Relaxed crystal structures

ScAl4C4 (P-3m1), relaxed in r2SCAN:
{"group": "P-3m1", "cell": {"a": 3.335, "c": 21.927}, "sites": [["Sc", "2d", "1/3", "2/3", 0.062], ["Al", "2c", 0, 0, 0.1629], ["Al", "2c", 0, 0, 0.3497], ["Al", "2d", "1/3", "2/3", 0.5454], ["Al", "2d", "1/3", "2/3", 0.7349], ["C", "1a", 0, 0, 0], ["C", "1b", 0, 0, 0.5], ["C", "2c", 0, 0, 0.2531], ["C", "2d", "1/3", "2/3", 0.633], ["C", "2d", "1/3", "2/3", 0.8742]]}

Sc4BC4 (I4/mmm), relaxed in r2SCAN:
{"group": "I4/mmm", "cell": {"a": 3.316, "c": 20.457}, "sites": [["B", "2a", 0, 0, 0], ["C", "4e", 0, 0, 0.0707], ["Sc", "4e", 0, 0, 0.1945], ["C", "4e", 0, 0, 0.3101], ["Sc", "4e", 0, 0, 0.4153]]}

TiAl4C4 (P-3m1), relaxed in r2SCAN:
{"group": "P-3m1", "cell": {"a": 3.279, "c": 21.496}, "sites": [["Ti", "2d", "1/3", "2/3", 0.0562], ["Al", "2c", 0, 0, 0.1569], ["Al", "2c", 0, 0, 0.3478], ["Al", "2d", "1/3", "2/3", 0.5465], ["Al", "2d", "1/3", "2/3", 0.7381], ["C", "1a", 0, 0, 0], ["C", "1b", 0, 0, 0.5], ["C", "2c", 0, 0, 0.2468], ["C", "2d", "1/3", "2/3", 0.6356], ["C", "2d", "1/3", "2/3", 0.8849]]}

Ti4VC4 (I4/m), relaxed in r2SCAN:
{"group": "I4/m", "cell": {"a": 6.757, "c": 4.33}, "sites": [["V", "2a", 0, 0, 0], ["Ti", "8h", 0.1888, 0.3898, 0], ["C", "8h", 0.293, 0.0968, 0]]}

Ti4VC4 (C2/m), relaxed in r2SCAN:
{"group": "C2/m", "cell": {"a": 10.039, "b": 3.048, "c": 7.405, "beta": 119.79}, "sites": [["V", "2c", 0, 0, 0.5], ["Ti", "4i", 0.2026, 0, 0.3111], ["Ti", "4i", 0.3921, 0, 0.1128], ["C", "4i", 0.2018, 0, 0.8], ["C", "4i", 0.4017, 0, 0.5997]]}

TiV4C4 (C2/m), relaxed in PBEsol:
{"group": "C2/m", "cell": {"a": 9.723, "b": 2.929, "c": 7.169, "beta": 120.09}, "sites": [["Ti", "2c", 0, 0, 0.5], ["V", "4i", 0.2084, 0, 0.308], ["V", "4i", 0.3927, 0, 0.11], ["C", "4i", 0.2037, 0, 0.8075], ["C", "4i", 0.3973, 0, 0.6059]]}

Sc4TiC4 (C2/m), relaxed in r2SCAN:
{"group": "C2/m", "cell": {"a": 10.885, "b": 3.255, "c": 8.143, "beta": 120.31}, "sites": [["Ti", "2c", 0, 0, 0.5], ["Sc", "4i", 0.2048, 0, 0.3165], ["Sc", "4i", 0.3855, 0, 0.1185], ["C", "4i", 0.2058, 0, 0.796], ["C", "4i", 0.4109, 0, 0.6008]]}

Na4C4As (R-3m), relaxed in r2SCAN:
{"group": "R-3m", "cell": {"a": 4.954, "c": 48.457}, "sites": [["Na", "6c", 0, 0, 0.0526], ["Na", "6c", 0, 0, 0.7579], ["Na", "6c", 0, 0, 0.451], ["Na", "6c", 0, 0, 0.819], ["As", "6c", 0, 0, 0.1188], ["C", "6c", 0, 0, 0.3333], ["C", "18h", 0.167, 0.833, 0]]}

Na4C4As (P-3m1), relaxed in r2SCAN:
{"group": "P-3m1", "cell": {"a": 4.925, "c": 17.027}, "sites": [["Na", "2c", 0, 0, 0.149], ["Na", "2c", 0, 0, 0.3286], ["Na", "2d", "1/3", "2/3", 0.5689], ["Na", "2d", "1/3", "2/3", 0.7674], ["As", "2d", "1/3", "2/3", 0.261], ["C", "2d", "1/3", "2/3", -0.0006], ["C", "6i", 0.167, 0.833, -0.0002]]}

Li4C4Bi (P-3m1), relaxed in r2SCAN:
{"group": "P-3m1", "cell": {"a": 4.94, "c": 12.056}, "sites": [["Li", "2c", 0, 0, 0.1536], ["Li", "2c", 0, 0, 0.3757], ["Li", "2d", "1/3", "2/3", 0.551], ["Li", "2d", "1/3", "2/3", 0.7957], ["Bi", "2d", "1/3", "2/3", 0.3089], ["C", "2d", "1/3", "2/3", -0.0055], ["C", "6i", 0.1672, 0.8328, -0.0025]]}

Li4C4Bi (P3m1), relaxed in r2SCAN:
{"group": "P3m1", "cell": {"a": 4.965, "c": 11.973}, "sites": [["Li", "1a", 0, 0, 0.154], ["Li", "1c", "2/3", "1/3", 0.1774], ["Bi", "1b", "1/3", "2/3", 0.2995], ["Li", "1a", 0, 0, 0.3921], ["Li", "1c", "2/3", "1/3", 0.4057], ["Li", "1b", "1/3", "2/3", 0.5415], ["Bi", "1a", 0, 0, 0.6345], ["Li", "1c", "2/3", "1/3", 0.6688], ["Li", "1b", "1/3", "2/3", 0.7965], ["Li", "1a", 0, 0, 0.8554], ["C", "1b", "1/3", "2/3", -0.0128], ["C", "1c", "2/3", "1/3", -0.005], ["C", "3d", 0.1674, 0.8326, -0.009], ["C", "3d", 0.8327, 0.1673, -0.0039]]}

Li4C4Bi (R-3m), relaxed in PBEsol:
{"group": "R-3m", "cell": {"a": 4.978, "c": 37.487}, "sites": [["Li", "6c", 0, 0, 0.0441], ["Li", "6c", 0, 0, 0.7311], ["Li", "6c", 0, 0, 0.444], ["Li", "6c", 0, 0, 0.8106], ["Bi", "6c", 0, 0, 0.1137], ["C", "6c", 0, 0, 0.3317], ["C", "18h", 0.1675, 0.8325, -0.0008]]}

Li4C4Bi (R-3m), relaxed in r2SCAN:
{"group": "R-3m", "cell": {"a": 4.984, "c": 37.652}, "sites": [["Li", "6c", 0, 0, 0.0438], ["Li", "6c", 0, 0, 0.7303], ["Li", "6c", 0, 0, 0.4429], ["Li", "6c", 0, 0, 0.8106], ["Bi", "6c", 0, 0, 0.1132], ["C", "6c", 0, 0, 0.3317], ["C", "18h", 0.1676, 0.8324, -0.0008]]}

Li4C4Sb (P21/m), relaxed in PBEsol:
{"group": "P2_1/m", "cell": {"a": 4.954, "b": 4.355, "c": 10.759, "beta": 94.49}, "sites": [["Li", "2e", 0.1921, 0.25, 0.1817], ["Li", "2e", 0.6795, 0.75, 0.2009], ["Li", "2e", 0.8469, 0.25, 0.3878], ["Li", "2e", 0.3253, 0.25, 0.4969], ["Sb", "2e", 0.1969, 0.75, 0.3469], ["C", "4f", 0.1239, 0.9164, -0.0033], ["C", "4f", 0.6258, 0.9164, 0.0014]]}

Li4C4As (P21/m), relaxed in PBEsol:
{"group": "P2_1/m", "cell": {"a": 4.97, "b": 4.301, "c": 10.147, "beta": 94.94}, "sites": [["Li", "2e", 0.2, 0.25, 0.1913], ["Li", "2e", 0.6814, 0.75, 0.2198], ["Li", "2e", 0.9017, 0.25, 0.4067], ["Li", "2e", 0.3783, 0.25, 0.4729], ["As", "2e", 0.2017, 0.75, 0.3502], ["C", "4f", 0.1235, 0.9169, -0.0043], ["C", "4f", 0.626, 0.9168, 0.0029]]}

Li4C4As (P21/m), relaxed in r2SCAN:
{"group": "P2_1/m", "cell": {"a": 4.986, "b": 4.294, "c": 10.286, "beta": 95.19}, "sites": [["Li", "2e", 0.1787, 0.25, 0.1852], ["Li", "2e", 0.7036, 0.75, 0.2272], ["Li", "2e", 1.0163, 0.25, 0.4356], ["Li", "2e", 0.4991, 0.25, 0.4242], ["As", "2e", 0.2259, 0.75, 0.3484], ["C", "4f", 0.1237, 0.9169, -0.0046], ["C", "4f", 0.6259, 0.9167, 0.0041]]}

Li4GeC4 (P21/m), relaxed in PBEsol:
{"group": "P2_1/m", "cell": {"a": 4.934, "b": 4.292, "c": 10.745, "beta": 93.43}, "sites": [["Li", "2e", 0.2191, 0.25, 0.2072], ["Li", "2e", 0.6914, 0.75, 0.23], ["Li", "2e", 0.8741, 0.25, 0.4039], ["Li", "2e", 0.3492, 0.25, 0.4929], ["Ge", "2e", 0.2021, 0.75, 0.3524], ["C", "4f", 0.1243, 0.9163, -0.002], ["C", "4f", 0.6258, 0.9165, 0.0014]]}

Li4SnC4 (P-3m1), relaxed in r2SCAN:
{"group": "P-3m1", "cell": {"a": 4.9, "c": 12.824}, "sites": [["Li", "2c", 0, 0, 0.1716], ["Li", "2c", 0, 0, 0.3765], ["Li", "2d", "1/3", "2/3", 0.5411], ["Li", "2d", "1/3", "2/3", 0.7453], ["Sn", "2d", "1/3", "2/3", 0.3165], ["C", "2d", "1/3", "2/3", -0.0018], ["C", "6i", 0.1671, 0.8329, -0.0006]]}
